Relaxed structures from a DFT study of P at the coincidence interface of Ir(111) with β-Si3N4(0001)

They can include metastable forms and reference structures, such as a clean host or a free molecule. Learned potentials proposed many of the starting structures, and made any amorphous part.

A periodic cell (Ir124N96PSi72), relaxed in r2SCAN with the first 67 atoms held:
293
Lattice="13.5935 0 0 -6.7967 11.7723 0 -0.6622 -0.2067 22.9038" pbc="T T T"
Ir -0.175 1.789 1.442
Ir 5.171 1.795 1.435
Ir 10.735 1.868 1.389
Ir 0.954 4.197 1.37
Ir -2.969 6.338 1.383
Ir -3.002 11.196 1.44
Ir -0.253 11.193 1.434
Ir 9.219 4.051 1.47
Ir 7.773 6.46 1.53
Ir -0.32 6.565 1.455
Ir 2.485 6.605 1.521
Ir 5.256 11.116 1.526
Ir -1.621 4.132 1.635
Ir 3.691 4.161 1.587
Ir 6.486 4.155 1.584
Ir -4.312 8.729 1.578
Ir 1.13 8.877 1.57
Ir 3.842 8.855 1.643
Ir -5.702 11.151 1.582
Ir 2.544 11.29 1.57
Ir 2.469 1.737 1.694
Ir 7.839 1.787 1.68
Ir 5.148 6.513 1.658
Ir 6.515 8.815 1.656
Ir -1.596 8.893 1.679
Si 2.797 -0.15 20.997
N 4.523 0.003 20.964
N 11.264 1.145 21
N 2.027 1.412 20.97
N 6.979 1.462 20.963
Si 5.244 1.575 20.997
N 0.154 5.288 21.009
N 8.917 5.367 21.014
N -2.249 8.92 20.965
N 1.953 9.21 21.017
N 6.962 9.413 21.047
Si -1.275 10.36 20.984
Si -1.239 2.528 21.108
Si 9.57 3.732 21.108
N 4.636 4.958 21.062
Si -1.589 5.54 21.111
Si 5.614 6.447 21.135
Si 2.742 7.613 21.112
Si 5.185 9.518 21.121
N -2.284 3.933 21.216
N 4.514 7.858 21.194
N 8.872 -0.081 22.366
Si 10.645 0.282 22.378
Si 7.887 1.444 22.43
Si 1.595 2.211 22.436
N 4.719 2.359 22.413
N 2.426 3.825 22.381
Si 4.23 4.003 22.446
Si 1.222 5.179 22.379
Si 8.481 6.345 22.387
N 6.786 6.453 22.375
N 2.162 6.594 22.355
N -4.546 8.063 22.375
Si -2.733 8.147 22.429
Si -5.604 9.538 22.435
Si 1.342 10.043 22.408
N -0.333 10.408 22.403
N 4.593 10.528 22.363
N -4.419 10.777 22.409
N -0.151 2.511 22.5
N 9.013 2.805 22.5
N -2.12 6.487 22.5
Ir 11.976 1.034 3.631
Ir 1.073 5.698 3.63
Ir 3.866 0.973 3.732
Ir 6.499 0.975 3.744
Ir 9.28 5.694 3.655
Ir -4.329 10.4 3.737
Ir 1.107 10.449 3.739
Ir -1.623 10.47 3.74
Ir 1.066 0.995 3.788
Ir 9.278 1.04 3.805
Ir 2.423 3.347 3.82
Ir 5.144 3.349 3.752
Ir -0.263 3.352 3.786
Ir 7.909 3.373 3.783
Ir 10.625 3.369 3.817
Ir -1.612 5.706 3.784
Ir 3.771 5.716 3.781
Ir 6.532 5.689 3.781
Ir -2.968 8.044 3.809
Ir 7.903 8.046 3.774
Ir -0.251 8.052 3.776
Ir 2.433 8.079 3.772
Ir 5.166 8.064 3.822
Ir 6.545 10.423 3.791
Ir 3.836 10.458 3.762
Ir 7.903 0.234 5.938
Ir -0.291 0.208 5.983
Ir 2.431 0.225 5.963
Ir 5.161 0.228 5.992
Ir 10.624 0.21 5.983
Ir -1.632 2.555 5.977
Ir 1.075 2.56 6
Ir 3.821 2.572 5.952
Ir 6.551 2.574 5.968
Ir 9.261 2.598 6
Ir -0.246 4.925 5.97
Ir 2.446 4.934 5.964
Ir 5.166 4.923 5.955
Ir 7.889 4.95 5.989
Ir -2.994 4.953 5.983
Ir -4.366 7.282 5.953
Ir -1.613 7.271 5.965
Ir 1.117 7.283 5.982
Ir 3.794 7.283 6.011
Ir 6.528 7.277 6.011
Ir -5.701 9.637 5.963
Ir -2.996 9.638 5.958
Ir -0.27 9.641 5.954
Ir 2.45 9.642 5.968
Ir 5.177 9.635 6.013
Ir 3.832 4.146 8.138
Ir -1.636 8.843 8.125
Ir 1.087 8.848 8.149
Ir -3.01 11.201 8.136
Ir 2.47 11.209 8.149
Ir -0.193 11.264 8.142
Ir -0.288 1.75 8.186
Ir 2.469 1.769 8.17
Ir 5.189 1.803 8.175
Ir 7.914 1.81 8.181
Ir 10.643 1.811 8.227
Ir 1.076 4.134 8.195
Ir 6.55 4.147 8.176
Ir -1.606 4.169 8.156
Ir 9.275 4.17 8.227
Ir -0.253 6.49 8.157
Ir 5.155 6.478 8.179
Ir -3.063 6.555 8.186
Ir 3.786 8.838 8.187
Ir -4.364 8.859 8.237
Ir 6.514 8.856 8.224
Ir -5.727 11.233 8.167
Ir 2.413 6.483 8.339
Ir 7.901 6.535 8.262
Ir 5.166 11.173 8.314
Ir -1.51 10.448 10.166
Ir 9.28 1 10.326
Ir 2.521 3.423 10.298
Ir -1.711 5.901 10.259
Ir 5.084 8.002 10.336
Ir -0.297 8.052 10.297
Ir 3.91 0.948 10.407
Ir 6.723 0.994 10.432
Ir 5.251 3.312 10.404
Ir 7.988 3.371 10.422
Ir 10.777 3.427 10.396
Ir 6.539 5.698 10.386
Ir 1.143 10.388 10.364
Ir -4.413 10.551 10.37
Ir 11.838 0.889 10.479
Ir -0.05 2.966 10.487
Ir 0.908 5.572 10.549
Ir 3.844 5.599 10.468
Ir 9.222 5.808 10.511
Ir 7.851 8.131 10.483
Ir -2.967 8.265 10.548
Ir 6.535 10.416 10.466
Ir 2.288 7.966 10.665
Ir 3.76 10.327 10.676
P 1.601 1.491 11.024
N 2.159 9.642 11.966
Si 5.191 1.816 12.41
Si 9.411 3.742 12.442
N 7.009 9.324 12.375
Si 5.247 9.519 12.449
Si -1.398 10.362 12.429
N 4.362 0.165 12.51
N 11.609 1.052 12.516
N 6.827 1.338 12.503
Si -1.146 2.534 12.518
N -2.355 3.839 12.488
N 0.16 5.373 12.512
N 9.02 5.399 12.528
Si -1.562 5.505 12.49
Si 5.795 6.305 12.474
Si 3.234 6.895 12.51
N 4.786 7.817 12.474
N -2.342 8.905 12.485
Si -4.134 11.442 12.521
N 1.792 1.203 12.639
N 4.265 5.398 12.654
Si 1.56 10.209 13.645
N 9.084 0.038 13.687
N -0.229 10.311 13.748
Si 10.867 0.199 13.793
Si 7.969 1.414 13.774
N 2.217 3.901 13.801
N -4.565 7.847 13.829
Si -2.813 8.005 13.841
Si -5.592 9.261 13.83
Si 1.491 2.306 13.936
N 4.713 2.618 13.874
N 8.974 2.861 13.872
Si 3.93 4.179 13.888
Si 1.16 5.328 13.871
Si 8.4 6.23 13.874
N -2.081 6.399 13.899
N 2.24 6.735 13.908
N 4.754 10.343 13.892
N -0.215 2.582 13.983
N 6.646 6.31 13.952
N -4.553 10.646 13.972
N 2.015 9.305 15.145
N 4.531 0.004 15.224
Si -1.219 10.316 15.235
N 11.327 1.04 15.284
N 2.023 1.428 15.343
N 7.003 1.443 15.261
Si 5.243 1.651 15.264
Si 9.53 3.729 15.303
N -2.3 3.917 15.299
N 4.499 4.989 15.337
N 0.19 5.38 15.325
N 8.842 5.352 15.328
Si -1.578 5.541 15.328
Si 5.568 6.399 15.334
Si 2.736 7.68 15.269
N 4.514 7.836 15.253
N -2.257 8.875 15.279
N 6.996 9.27 15.287
Si 5.241 9.459 15.308
Si -4.036 11.578 15.333
Si -1.256 2.495 15.351
Si 1.538 10.152 16.639
N 9.048 -0.001 16.671
Si 10.813 0.182 16.709
Si 8 1.434 16.694
N 4.756 2.503 16.717
N 9.032 2.877 16.746
N 2.244 3.938 16.741
Si 1.201 5.383 16.738
Si 8.329 6.223 16.742
N 2.221 6.843 16.725
N -4.546 7.847 16.731
Si -2.779 8.035 16.717
Si -5.597 9.275 16.728
N -0.229 10.309 16.671
N 4.746 10.332 16.739
Si 1.523 2.313 16.759
N -0.247 2.477 16.78
Si 4.012 4.118 16.756
N -2.055 6.413 16.761
N 6.557 6.398 16.767
N -4.562 10.724 16.752
N 4.519 0.002 18.12
N 7.013 1.452 18.137
Si 5.24 1.626 18.145
N -2.261 8.888 18.145
N 2.017 9.289 18.11
Si -1.228 10.337 18.119
N 11.322 1.039 18.154
N 2.012 1.439 18.177
Si -1.246 2.488 18.208
Si 9.542 3.74 18.19
N -2.286 3.925 18.22
N 4.531 4.975 18.192
N 0.206 5.392 18.173
N 8.804 5.352 18.178
Si -1.563 5.548 18.201
Si 5.562 6.424 18.208
Si 2.749 7.671 18.172
N 4.513 7.853 18.198
N 6.997 9.306 18.171
Si 5.228 9.474 18.191
Si -4.045 11.587 18.169
N 9.05 -0.002 19.613
Si 10.814 0.191 19.589
Si 8.013 1.444 19.572
Si 1.519 2.322 19.596
N -0.252 2.482 19.645
N 4.749 2.495 19.58
N 9.04 2.894 19.636
N 2.254 3.944 19.649
Si 4.037 4.117 19.627
Si 1.202 5.379 19.601
Si 8.321 6.227 19.605
N -2.047 6.414 19.64
N 6.562 6.428 19.635
N 2.249 6.807 19.608
N -4.557 7.856 19.637
Si -2.783 8.031 19.579
Si -5.605 9.305 19.612
Si 1.523 10.14 19.566
N -0.236 10.329 19.555
N 4.727 10.343 19.618
N -4.552 10.729 19.592

A periodic cell (Ir125N96PSi72), relaxed in r2SCAN with the first 67 atoms held:
294
Lattice="13.5935 0 0 -6.7967 11.7723 0 -0.6622 -0.2067 22.9038" pbc="T T T"
Ir -0.175 1.789 1.442
Ir 5.171 1.795 1.435
Ir 10.735 1.868 1.389
Ir 0.954 4.197 1.37
Ir -2.969 6.338 1.383
Ir -3.002 11.196 1.44
Ir -0.253 11.193 1.434
Ir 9.219 4.051 1.47
Ir 7.773 6.46 1.53
Ir -0.32 6.565 1.455
Ir 2.485 6.605 1.521
Ir 5.256 11.116 1.526
Ir -1.621 4.132 1.635
Ir 3.691 4.161 1.587
Ir 6.486 4.155 1.584
Ir -4.312 8.729 1.578
Ir 1.13 8.877 1.57
Ir 3.842 8.855 1.643
Ir -5.702 11.151 1.582
Ir 2.544 11.29 1.57
Ir 2.469 1.737 1.694
Ir 7.839 1.787 1.68
Ir 5.148 6.513 1.658
Ir 6.515 8.815 1.656
Ir -1.596 8.893 1.679
Si 2.797 -0.15 20.997
N 4.523 0.003 20.964
N 11.264 1.145 21
N 2.027 1.412 20.97
N 6.979 1.462 20.963
Si 5.244 1.575 20.997
N 0.154 5.288 21.009
N 8.917 5.367 21.014
N -2.249 8.92 20.965
N 1.953 9.21 21.017
N 6.962 9.413 21.047
Si -1.275 10.36 20.984
Si -1.239 2.528 21.108
Si 9.57 3.732 21.108
N 4.636 4.958 21.062
Si -1.589 5.54 21.111
Si 5.614 6.447 21.135
Si 2.742 7.613 21.112
Si 5.185 9.518 21.121
N -2.284 3.933 21.216
N 4.514 7.858 21.194
N 8.872 -0.081 22.366
Si 10.645 0.282 22.378
Si 7.887 1.444 22.43
Si 1.595 2.211 22.436
N 4.719 2.359 22.413
N 2.426 3.825 22.381
Si 4.23 4.003 22.446
Si 1.222 5.179 22.379
Si 8.481 6.345 22.387
N 6.786 6.453 22.375
N 2.162 6.594 22.355
N -4.546 8.063 22.375
Si -2.733 8.147 22.429
Si -5.604 9.538 22.435
Si 1.342 10.043 22.408
N -0.333 10.408 22.403
N 4.593 10.528 22.363
N -4.419 10.777 22.409
N -0.151 2.511 22.5
N 9.013 2.805 22.5
N -2.12 6.487 22.5
Ir 11.983 1.026 3.636
Ir 1.075 5.693 3.632
Ir 9.276 5.687 3.647
Ir 3.863 0.972 3.74
Ir 6.498 0.975 3.744
Ir 5.148 3.345 3.749
Ir -4.331 10.393 3.743
Ir 1.11 10.444 3.734
Ir -1.623 10.469 3.738
Ir 1.075 0.99 3.8
Ir 9.282 1.036 3.804
Ir -0.256 3.343 3.787
Ir 2.432 3.341 3.831
Ir 7.904 3.367 3.787
Ir 10.622 3.363 3.805
Ir -1.612 5.698 3.781
Ir 3.78 5.709 3.784
Ir 6.529 5.686 3.789
Ir -2.971 8.033 3.807
Ir -0.248 8.048 3.77
Ir 7.906 8.027 3.768
Ir 2.441 8.074 3.77
Ir 5.173 8.062 3.825
Ir 6.553 10.421 3.803
Ir 3.843 10.455 3.762
Ir 7.908 0.217 5.923
Ir -0.263 9.63 5.945
Ir -0.277 0.205 6.012
Ir 2.439 0.212 5.975
Ir 5.168 0.214 5.983
Ir 10.634 0.205 5.981
Ir -1.621 2.547 5.972
Ir 1.085 2.557 6.008
Ir 3.812 2.557 5.986
Ir 6.549 2.567 5.982
Ir 9.268 2.586 6.005
Ir -2.979 4.94 5.968
Ir -0.24 4.918 5.968
Ir 2.449 4.932 5.963
Ir 5.152 4.902 5.979
Ir 7.888 4.941 5.996
Ir -4.359 7.268 5.952
Ir -1.603 7.262 5.952
Ir 1.127 7.275 5.972
Ir 3.801 7.28 6.005
Ir 6.528 7.265 6.024
Ir -5.694 9.625 5.979
Ir -2.989 9.623 5.953
Ir 2.458 9.637 5.964
Ir 5.184 9.631 6.022
Ir -0.246 6.491 8.136
Ir -1.625 8.825 8.119
Ir 1.094 8.839 8.137
Ir -2.983 11.173 8.128
Ir -0.187 11.247 8.136
Ir 2.481 11.202 8.141
Ir 2.477 1.752 8.234
Ir 5.196 1.771 8.17
Ir 7.917 1.788 8.177
Ir 10.653 1.796 8.215
Ir -1.597 4.149 8.153
Ir 1.099 4.146 8.197
Ir 3.809 4.133 8.195
Ir 6.542 4.13 8.16
Ir 9.285 4.169 8.19
Ir -3.039 6.535 8.191
Ir 5.151 6.461 8.189
Ir -4.349 8.826 8.223
Ir 3.792 8.836 8.19
Ir 6.515 8.841 8.229
Ir -5.711 11.216 8.221
Ir -0.268 1.756 8.252
Ir 2.422 6.485 8.338
Ir 7.903 6.508 8.265
Ir 5.175 11.167 8.323
Ir -1.665 5.829 10.245
Ir -1.486 10.415 10.168
Ir 9.3 0.982 10.32
Ir 2.451 3.338 10.338
Ir -0.286 8.035 10.289
Ir 5.073 7.999 10.338
Ir -4.342 10.448 10.344
Ir 3.924 0.899 10.402
Ir -0.229 3.265 10.411
Ir 5.168 3.274 10.446
Ir 8.024 3.314 10.404
Ir 10.703 3.426 10.412
Ir 1.162 10.387 10.351
Ir 11.907 0.937 10.484
Ir 1.165 1.049 10.498
Ir 6.718 0.958 10.451
Ir 3.78 5.574 10.485
Ir 6.546 5.726 10.453
Ir 9.241 5.821 10.508
Ir 7.853 8.111 10.47
Ir 6.581 10.418 10.507
Ir 0.974 5.629 10.569
Ir -2.93 8.201 10.565
Ir 2.307 8.005 10.653
Ir 3.791 10.357 10.662
P 6.655 4.005 12.034
N 2.165 9.662 11.965
N 6.989 9.327 12.383
Si -1.436 10.359 12.435
N 4.301 0.148 12.5
N 11.572 1.099 12.511
N 1.699 1.236 12.502
N 6.765 1.304 12.535
Si 5.113 1.757 12.451
Si -1.165 2.577 12.496
Si 9.414 3.764 12.468
N -2.379 3.874 12.507
N 0.154 5.428 12.519
N 9.006 5.42 12.548
Si -1.565 5.532 12.498
Si 5.753 6.4 12.52
Si 3.193 6.922 12.512
N 4.738 7.866 12.482
N -2.336 8.88 12.482
Si 5.231 9.557 12.452
Si -4.231 11.532 12.455
N 4.242 5.444 12.667
Si 1.541 10.22 13.643
N 9.062 0.05 13.685
N -0.251 10.316 13.746
Si 10.848 0.228 13.788
Si 7.94 1.412 13.786
Si 1.467 2.299 13.824
N 2.197 3.92 13.77
N -4.57 7.876 13.838
Si -5.601 9.288 13.825
N 4.64 2.597 13.896
N 8.968 2.856 13.877
Si 3.905 4.194 13.892
Si 1.149 5.343 13.876
Si 8.391 6.267 13.889
N -2.095 6.412 13.908
N 2.216 6.76 13.917
Si -2.821 8.015 13.851
N 4.743 10.377 13.895
N -4.585 10.685 13.918
N -0.235 2.618 13.955
N 6.637 6.424 13.977
N 2 9.323 15.145
N 4.513 0.009 15.219
Si -1.233 10.327 15.238
N 11.313 1.06 15.28
N 1.998 1.445 15.28
N 6.981 1.459 15.272
Si 5.214 1.653 15.277
Si -1.263 2.513 15.333
Si 9.516 3.738 15.307
N -2.317 3.932 15.3
N 4.503 5.001 15.335
N 0.178 5.39 15.33
N 8.816 5.361 15.331
Si -1.589 5.551 15.332
Si 5.554 6.433 15.35
Si 2.721 7.7 15.275
N 4.496 7.863 15.263
N -2.269 8.887 15.284
N 6.986 9.294 15.284
Si 5.232 9.485 15.308
Si -4.062 11.598 15.291
Si 1.529 10.166 16.64
N 9.039 0.014 16.67
Si 10.804 0.198 16.706
Si 7.988 1.446 16.698
Si 1.516 2.321 16.715
N 4.743 2.511 16.727
N 9.021 2.888 16.75
N 2.24 3.95 16.725
Si 1.195 5.391 16.737
Si 8.317 6.235 16.749
N 2.212 6.853 16.727
N -4.557 7.858 16.733
Si -2.791 8.045 16.721
Si -5.605 9.292 16.721
N -0.238 10.32 16.672
N 4.737 10.349 16.742
N -4.571 10.741 16.725
N -0.254 2.489 16.762
Si 4.007 4.129 16.756
N -2.065 6.423 16.766
N 6.546 6.413 16.779
N 4.514 0.008 18.118
N 2.005 1.449 18.149
N 7.006 1.46 18.143
Si 5.233 1.631 18.15
N -2.268 8.895 18.148
N 2.011 9.298 18.108
Si -1.234 10.344 18.121
Si -4.053 11.597 18.149
N 11.317 1.049 18.152
Si -1.246 2.495 18.199
Si 9.539 3.747 18.192
N -2.289 3.932 18.218
N 4.525 4.982 18.195
N 0.202 5.397 18.174
N 8.798 5.359 18.179
Si -1.567 5.554 18.201
Si 5.554 6.433 18.216
Si 2.742 7.679 18.173
N 4.507 7.862 18.201
N 6.993 9.318 18.168
Si 5.223 9.485 18.189
N 9.049 0.002 19.613
Si 10.813 0.196 19.587
Si 8.011 1.448 19.572
Si 1.518 2.32 19.584
N -0.254 2.483 19.639
N 4.744 2.498 19.585
N 9.039 2.897 19.636
N 2.252 3.945 19.645
Si 4.033 4.119 19.627
Si 1.2 5.38 19.599
Si 8.319 6.232 19.608
N -2.05 6.417 19.642
N 6.56 6.433 19.639
N 2.246 6.81 19.608
N -4.561 7.861 19.638
Si -2.787 8.035 19.58
Si -5.607 9.313 19.608
Si 1.521 10.144 19.567
N -0.238 10.332 19.555
N 4.725 10.348 19.62
N -4.555 10.738 19.582

A periodic cell (Ir124N96PSi72), relaxed in r2SCAN with the first 67 atoms held:
293
Lattice="13.5935 0 0 -6.7967 11.7723 0 -0.6622 -0.2067 22.9038" pbc="T T T"
Ir -0.175 1.789 1.442
Ir 5.171 1.795 1.435
Ir 10.735 1.868 1.389
Ir 0.954 4.197 1.37
Ir -2.969 6.338 1.383
Ir -3.002 11.196 1.44
Ir -0.253 11.193 1.434
Ir 9.219 4.051 1.47
Ir 7.773 6.46 1.53
Ir -0.32 6.565 1.455
Ir 2.485 6.605 1.521
Ir 5.256 11.116 1.526
Ir -1.621 4.132 1.635
Ir 3.691 4.161 1.587
Ir 6.486 4.155 1.584
Ir -4.312 8.729 1.578
Ir 1.13 8.877 1.57
Ir 3.842 8.855 1.643
Ir -5.702 11.151 1.582
Ir 2.544 11.29 1.57
Ir 2.469 1.737 1.694
Ir 7.839 1.787 1.68
Ir 5.148 6.513 1.658
Ir 6.515 8.815 1.656
Ir -1.596 8.893 1.679
Si 2.797 -0.15 20.997
N 4.523 0.003 20.964
N 11.264 1.145 21
N 2.027 1.412 20.97
N 6.979 1.462 20.963
Si 5.244 1.575 20.997
N 0.154 5.288 21.009
N 8.917 5.367 21.014
N -2.249 8.92 20.965
N 1.953 9.21 21.017
N 6.962 9.413 21.047
Si -1.275 10.36 20.984
Si -1.239 2.528 21.108
Si 9.57 3.732 21.108
N 4.636 4.958 21.062
Si -1.589 5.54 21.111
Si 5.614 6.447 21.135
Si 2.742 7.613 21.112
Si 5.185 9.518 21.121
N -2.284 3.933 21.216
N 4.514 7.858 21.194
N 8.872 -0.081 22.366
Si 10.645 0.282 22.378
Si 7.887 1.444 22.43
Si 1.595 2.211 22.436
N 4.719 2.359 22.413
N 2.426 3.825 22.381
Si 4.23 4.003 22.446
Si 1.222 5.179 22.379
Si 8.481 6.345 22.387
N 6.786 6.453 22.375
N 2.162 6.594 22.355
N -4.546 8.063 22.375
Si -2.733 8.147 22.429
Si -5.604 9.538 22.435
Si 1.342 10.043 22.408
N -0.333 10.408 22.403
N 4.593 10.528 22.363
N -4.419 10.777 22.409
N -0.151 2.511 22.5
N 9.013 2.805 22.5
N -2.12 6.487 22.5
Ir 11.982 1.03 3.636
Ir 1.071 5.693 3.631
Ir 9.269 5.693 3.643
Ir 3.869 0.97 3.732
Ir 6.499 0.969 3.741
Ir 5.151 3.343 3.736
Ir 1.11 10.446 3.739
Ir -1.623 10.464 3.739
Ir 1.071 0.999 3.802
Ir 9.282 1.037 3.805
Ir -0.256 3.344 3.787
Ir 2.432 3.343 3.832
Ir 7.908 3.372 3.782
Ir 10.621 3.367 3.808
Ir -1.623 5.701 3.779
Ir 3.773 5.713 3.778
Ir 6.521 5.689 3.797
Ir -2.975 8.039 3.808
Ir -0.249 8.05 3.77
Ir 7.901 8.04 3.776
Ir 2.436 8.076 3.769
Ir 5.166 8.068 3.829
Ir -4.335 10.406 3.759
Ir 6.549 10.427 3.806
Ir 3.841 10.456 3.766
Ir 7.914 0.227 5.936
Ir -0.268 4.939 5.934
Ir -0.276 0.214 6.016
Ir 2.448 0.215 5.971
Ir 5.172 0.217 5.986
Ir 10.639 0.209 5.984
Ir -1.618 2.555 5.977
Ir 1.089 2.569 6.022
Ir 3.825 2.558 5.968
Ir 6.555 2.564 5.96
Ir 9.268 2.592 6.004
Ir -3 4.949 5.977
Ir 2.446 4.931 5.975
Ir 5.159 4.904 5.954
Ir 7.89 4.943 5.981
Ir -4.365 7.273 5.957
Ir -1.613 7.269 5.954
Ir 1.127 7.273 5.976
Ir 3.796 7.278 6.01
Ir 6.528 7.273 6.023
Ir -5.697 9.635 5.995
Ir -2.99 9.627 5.955
Ir -0.262 9.631 5.951
Ir 2.459 9.64 5.967
Ir 5.186 9.635 6.032
Ir -1.615 4.161 8.142
Ir -0.261 6.494 8.136
Ir -1.631 8.823 8.118
Ir 1.101 8.833 8.139
Ir -2.978 11.179 8.136
Ir 2.489 11.198 8.147
Ir -0.177 11.25 8.137
Ir 2.506 1.767 8.226
Ir 5.201 1.781 8.176
Ir 7.931 1.791 8.183
Ir 10.661 1.8 8.215
Ir 1.094 4.146 8.206
Ir 3.834 4.133 8.157
Ir 6.542 4.136 8.161
Ir 9.264 4.168 8.213
Ir -3.049 6.54 8.202
Ir 5.163 6.46 8.175
Ir -4.349 8.837 8.241
Ir 3.798 8.826 8.197
Ir 6.518 8.848 8.243
Ir -5.703 11.228 8.212
Ir -0.243 1.753 8.271
Ir 2.43 6.471 8.348
Ir 7.9 6.527 8.267
Ir 5.187 11.176 8.331
P 2.093 3.568 10.218
Ir -1.462 10.398 10.175
Ir 9.32 0.984 10.319
Ir -1.687 5.826 10.258
Ir 5.025 7.925 10.335
Ir -0.302 8.045 10.282
Ir 1.179 10.368 10.347
Ir -4.348 10.498 10.346
Ir 4.032 0.868 10.4
Ir 5.307 3.233 10.402
Ir -0.331 3.308 10.398
Ir 7.933 3.355 10.416
Ir 10.639 3.43 10.42
Ir 6.503 5.662 10.376
Ir 11.908 0.946 10.49
Ir 6.751 0.963 10.454
Ir 1.332 1.271 10.532
Ir 3.698 5.333 10.526
Ir 9.194 5.82 10.507
Ir 7.826 8.13 10.514
Ir 6.595 10.475 10.502
Ir -2.955 8.226 10.58
Ir 0.916 5.679 10.657
Ir 2.302 7.991 10.662
Ir 3.803 10.339 10.667
N 2.175 9.648 11.968
N 7.007 9.297 12.345
Si 5.177 1.814 12.427
Si 5.238 9.492 12.43
Si -1.436 10.369 12.445
N 4.334 0.177 12.491
N 11.577 1.089 12.511
N 1.739 1.26 12.53
N 6.811 1.311 12.516
Si -1.192 2.585 12.506
Si 9.349 3.754 12.455
N -2.427 3.866 12.517
N 8.966 5.412 12.522
Si -1.606 5.521 12.513
Si 5.772 6.271 12.465
Si 3.208 6.864 12.496
N 4.765 7.785 12.464
N -2.359 8.897 12.493
Si -4.205 11.556 12.457
N 0.117 5.443 12.565
N 4.24 5.36 12.646
Si 1.548 10.21 13.645
N 9.076 0.037 13.688
N -0.245 10.309 13.749
Si 10.863 0.2 13.78
Si 7.953 1.405 13.786
Si 1.466 2.306 13.844
N 2.189 3.916 13.792
N -4.587 7.86 13.835
Si -5.595 9.285 13.811
N 4.704 2.624 13.886
N 8.933 2.866 13.881
Si 3.902 4.174 13.903
Si 1.145 5.339 13.896
Si 8.372 6.244 13.877
N 6.62 6.305 13.948
N -2.124 6.406 13.92
N 2.237 6.736 13.913
Si -2.838 8.014 13.856
N 4.758 10.341 13.871
N -4.581 10.685 13.909
N -0.242 2.617 13.953
N 2.006 9.308 15.144
N 4.514 0.009 15.213
Si -1.233 10.323 15.238
N 11.321 1.04 15.273
N 1.998 1.443 15.29
N 6.987 1.435 15.271
Si 5.227 1.651 15.27
Si -1.266 2.502 15.334
Si 9.51 3.735 15.305
N -2.32 3.922 15.301
N 4.482 4.995 15.342
N 0.171 5.391 15.344
N 8.824 5.359 15.327
Si -1.598 5.546 15.339
Si 5.552 6.402 15.334
Si 2.732 7.685 15.268
N 4.508 7.845 15.253
N -2.276 8.885 15.286
N 6.992 9.282 15.272
Si 5.238 9.466 15.298
Si -4.061 11.596 15.29
Si 1.531 10.155 16.638
N 9.042 0.002 16.671
Si 10.807 0.186 16.702
Si 7.991 1.434 16.698
Si 1.513 2.317 16.723
N 4.745 2.506 16.722
N 9.02 2.881 16.748
N 2.234 3.944 16.738
Si 1.193 5.389 16.745
Si 8.319 6.23 16.743
N 2.215 6.847 16.726
N -4.557 7.853 16.733
Si -2.792 8.041 16.724
Si -5.603 9.286 16.715
N -0.237 10.312 16.671
N 4.741 10.336 16.732
N -4.572 10.736 16.723
N -0.257 2.483 16.763
Si 4.001 4.122 16.761
N -2.069 6.419 16.772
N 6.547 6.403 16.766
N 4.514 0.004 18.116
N 11.318 1.041 18.149
N 7.007 1.453 18.142
Si 5.234 1.627 18.147
N -2.269 8.892 18.149
N 2.012 9.293 18.109
Si -1.234 10.34 18.121
Si -4.053 11.592 18.149
N 2.004 1.444 18.154
Si -1.248 2.49 18.199
Si 9.538 3.743 18.19
N -2.29 3.928 18.22
N 4.526 4.978 18.195
N 0.2 5.396 18.18
N 8.798 5.356 18.177
Si -1.569 5.551 18.205
Si 5.556 6.427 18.209
Si 2.745 7.674 18.172
N 4.509 7.857 18.198
N 6.994 9.313 18.164
Si 5.224 9.479 18.185
N 9.049 -0.001 19.614
Si 10.814 0.193 19.586
Si 8.011 1.445 19.572
Si 1.518 2.319 19.585
N -0.254 2.481 19.639
N 4.745 2.495 19.583
N 9.038 2.895 19.636
N 2.252 3.943 19.649
Si 4.034 4.118 19.628
Si 1.201 5.379 19.602
Si 8.318 6.229 19.605
N -2.052 6.415 19.644
N 6.559 6.431 19.635
N 2.248 6.808 19.609
N -4.561 7.858 19.638
Si -2.788 8.033 19.581
Si -5.608 9.311 19.606
Si 1.521 10.142 19.566
N -0.238 10.33 19.555
N 4.726 10.344 19.617
N -4.555 10.735 19.582
